Relaxed crystal structures

Al2GeO5 (Pnnm), relaxed in r2SCAN+rVV10:
{"group": "Pnnm", "cell": {"a": 7.909, "b": 8.028, "c": 5.658}, "sites": [["Al", "4e", 0, 0, 0.2431], ["Al", "4g", 0.129, 0.3623, 0], ["Ge", "4g", 0.2464, 0.7538, 0], ["O", "4g", 0.0725, 0.1388, 0], ["O", "4g", 0.0975, 0.5971, 0], ["O", "4g", 0.4338, 0.637, 0], ["O", "8h", 0.2277, 0.8785, 0.2512]]}

SiB2O5 (Ama2), relaxed in r2SCAN+rVV10:
{"group": "Ama2", "cell": {"a": 10.941, "b": 7.439, "c": 5.395}, "sites": [["Si", "4a", 0, 0, 0], ["B", "8c", 0.1359, 0.2771, 0.2193], ["O", "8c", 0.0386, 0.1666, 0.1753], ["O", "8c", 0.116, 0.9377, 0.8336], ["O", "4b", 0.25, 0.2215, 0.1515]]}

SiB2O5 (Ama2), relaxed in r2SCAN:
{"group": "Ama2", "cell": {"a": 10.908, "b": 6.018, "c": 7.148}, "sites": [["Si", "4a", 0, 0, 0], ["B", "8c", 0.1351, 0.2947, 0.2243], ["O", "8c", 0.0361, 0.2072, 0.1334], ["O", "8c", 0.1172, 0.9271, 0.8758], ["O", "4b", 0.25, 0.2464, 0.1598]]}

SiB2O5 (R32), relaxed in r2SCAN+rVV10:
{"group": "R32", "cell": {"a": 13.347, "c": 6.719}, "sites": [["Si", "9d", 0.4315, 0, 0], ["B", "18f", 0.058, 0.9382, 0.2275], ["O", "9e", 0.2755, 0, 0.5], ["O", "18f", 0.0577, 0.119, 0.7772], ["O", "18f", 0.0976, 0.554, 0.9083]]}

BeSi2O5 (Ccc2), relaxed in r2SCAN+rVV10:
{"group": "Ccc2", "cell": {"a": 5.665, "b": 13.718, "c": 4.689}, "sites": [["Be", "4b", 0, 0.5, 0.205], ["Si", "8d", 0.158, 0.1413, 0.025], ["O", "8d", 0.0893, 0.1266, 0.3569], ["O", "8d", 0.3588, 0.0616, 0.955], ["O", "4c", 0.25, 0.25, 0.9596]]}

SiB2O5 (I41/a), relaxed in r2SCAN+rVV10:
{"group": "I4_1/a", "origin": 1, "cell": {"a": 6.945, "c": 16.012}, "sites": [["Si", "4a", 0, 0, 0], ["Si", "4b", 0, 0, 0.5], ["B", "16f", 0.17, 0.9562, 0.1473], ["O", "16f", 0.3299, 0.918, 0.192], ["O", "16f", 0.1762, 0.9409, 0.0617], ["O", "8e", 0, 0, 0.1873]]}

SiB2O5 (P-1), no spin, relaxed in r2SCAN+rVV10:
{"group": "P-1", "cell": {"a": 7.112, "b": 7.056, "c": 8.033, "alpha": 105.6, "beta": 105.55, "gamma": 96.78}, "sites": [["Si", "2i", 0.8957, 0.5807, 0.7347], ["Si", "2i", 0.6217, 0.8576, 0.2327], ["B", "2i", 0.2285, 0.784, -0.0037], ["B", "2i", 0.9133, 0.812, 0.0574], ["B", "2i", 0.6886, 0.2486, 0.4753], ["B", "2i", 0.6748, 0.5646, 0.4104], ["O", "2i", 0.4292, 0.8292, 0.061], ["O", "2i", 0.8239, 0.8977, 0.1794], ["O", "2i", 0.6438, 0.0465, 0.4064], ["O", "2i", 0.5948, 0.6534, 0.2863], ["O", "2i", 0.1364, 0.6427, 0.8275], ["O", "2i", 0.8056, 0.6609, 0.9003], ["O", "2i", 0.8253, 0.3385, 0.6457], ["O", "2i", 0.8273, 0.6716, 0.5673], ["O", "2i", 0.1155, 0.8792, 0.095], ["O", "2i", 0.5963, 0.3649, 0.3787]]}

BeSi2O5 (P-1), relaxed in r2SCAN+rVV10:
{"group": "P-1", "cell": {"a": 7.06, "b": 7.173, "c": 8.757, "alpha": 72.02, "beta": 70.82, "gamma": 83.92}, "sites": [["Be", "2i", 0.4795, 0.5173, 0.1242], ["Be", "2i", 0.4813, 0.516, 0.3748], ["Si", "2i", 0.2347, 0.2023, 0.9623], ["Si", "2i", 0.7869, 0.2163, 0.0641], ["Si", "2i", 0.221, 0.2124, 0.3314], ["Si", "2i", 0.767, 0.1979, 0.4392], ["O", "2i", 0.2337, 0.2058, 0.1458], ["O", "2i", 0.7771, 0.1894, 0.2554], ["O", "2i", 0.0152, 0.2701, 0.9411], ["O", "2i", 0.9894, 0.2343, 0.4399], ["O", "2i", 0.2828, 0.9823, 0.9501], ["O", "2i", 0.3145, 0.0103, 0.4242], ["O", "2i", 0.4051, 0.3495, 0.8177], ["O", "2i", 0.35, 0.3969, 0.3112], ["O", "2i", 0.6341, 0.3877, 0.0117], ["O", "2i", 0.62, 0.3753, 0.4826]]}

BeSi2O5 (C2/m), relaxed in r2SCAN+rVV10:
{"group": "C2/m", "cell": {"a": 10.498, "b": 9.591, "c": 8.66, "beta": 114.55}, "sites": [["Be", "4i", 0.512, 0, 0.1322], ["Be", "4i", 0.5127, 0, 0.3829], ["Si", "4i", 0.2152, 0, 0.2922], ["Si", "4i", 0.2132, 0, 0.9202], ["Si", "8j", 0.0037, 0.2158, 0.3156], ["O", "4i", 0.2044, 0, 0.1016], ["O", "4h", 0, 0.2127, 0.5], ["O", "4i", 0.3767, 0, 0.4246], ["O", "4i", 0.3758, 0, 0.95], ["O", "8j", 0.0132, 0.3753, 0.2611], ["O", "8j", 0.1417, 0.1372, 0.3242], ["O", "8j", 0.1357, 0.1389, 0.8178]]}

SiB2O5 (P4122), no spin, relaxed in r2SCAN+rVV10:
{"group": "P4_122", "cell": {"a": 4.604, "c": 18.8}, "sites": [["Si", "4c", 0.3083, 0.3083, 0.375], ["B", "8d", 0.1602, 0.8233, 0.4464], ["O", "8d", 0.2695, 0.648, 0.3944], ["O", "8d", 0.2181, 0.113, 0.4434], ["O", "4a", 0, 0.2965, 0]]}

BeSi2O5 (Aem2), relaxed in r2SCAN+rVV10:
{"group": "Aem2", "cell": {"a": 5.605, "b": 13.836, "c": 4.69}, "sites": [["Be", "4b", 0.5, 0, 0.205], ["Si", "8d", 0.1628, 0.1429, 0.0236], ["O", "8d", 0.088, 0.1303, 0.3549], ["O", "8d", 0.3589, 0.0613, 0.9551], ["O", "4c", 0.2701, 0.25, 0.9647]]}

SiB2O5 (C2221), no spin, relaxed in r2SCAN+rVV10:
{"group": "C222_1", "cell": {"a": 7.382, "b": 5.416, "c": 18.351}, "sites": [["Si", "4a", 0.2263, 0, 0], ["Si", "4b", 0, 0.4637, 0.25], ["B", "8c", 0.4229, 0.373, 0.0725], ["B", "8c", 0.3056, 0.6226, 0.1772], ["O", "8c", 0.3585, 0.2306, 0.0166], ["O", "8c", 0.1623, 0.6436, 0.224], ["O", "8c", 0.101, 0.9435, 0.0709], ["O", "8c", 0.9419, 0.2913, 0.1815], ["O", "8c", 0.3074, 0.4365, 0.1271]]}

SiB2O5 (C2221), no spin, relaxed in r2SCAN+rVV10:
{"group": "C222_1", "cell": {"a": 6.653, "b": 6.236, "c": 8.793}, "sites": [["Si", "4a", 0.9627, 0, 0], ["B", "8c", 0.1419, 0.3477, 0.1483], ["O", "8c", 0.1084, 0.2003, 0.0364], ["O", "8c", 0.8202, 0.9575, 0.1477], ["O", "4b", 0, 0.4061, 0.25]]}

SiB2O5 (C2221), relaxed in r2SCAN+rVV10:
{"group": "C222_1", "cell": {"a": 7.383, "b": 5.415, "c": 18.35}, "sites": [["Si", "4a", 0.2263, 0, 0], ["Si", "4b", 0, 0.4636, 0.25], ["B", "8c", 0.4229, 0.3729, 0.0725], ["B", "8c", 0.3056, 0.6225, 0.1772], ["O", "8c", 0.3585, 0.2306, 0.0166], ["O", "8c", 0.1623, 0.6436, 0.224], ["O", "8c", 0.101, 0.9434, 0.0709], ["O", "8c", 0.9418, 0.2912, 0.1815], ["O", "8c", 0.3075, 0.4363, 0.1271]]}

SiB2O5 (P3121), no spin, relaxed in r2SCAN+rVV10:
{"group": "P3_121", "cell": {"a": 4.624, "c": 13.998}, "sites": [["Si", "3a", 0.3331, 0, "1/3"], ["B", "6c", 0.7642, 0.5654, 0.4313], ["O", "6c", 0.6852, 0.2898, 0.3761], ["O", "6c", 0.0596, 0.8508, 0.4181], ["O", "3b", 0.4571, 0, "5/6"]]}

SiB2O5 (P3121), relaxed in r2SCAN+rVV10:
{"group": "P3_121", "cell": {"a": 4.625, "c": 13.997}, "sites": [["Si", "3a", 0.3332, 0, "1/3"], ["B", "6c", 0.7643, 0.5653, 0.4313], ["O", "6c", 0.6852, 0.2897, 0.3761], ["O", "6c", 0.0596, 0.8507, 0.4181], ["O", "3b", 0.457, 0, "5/6"]]}
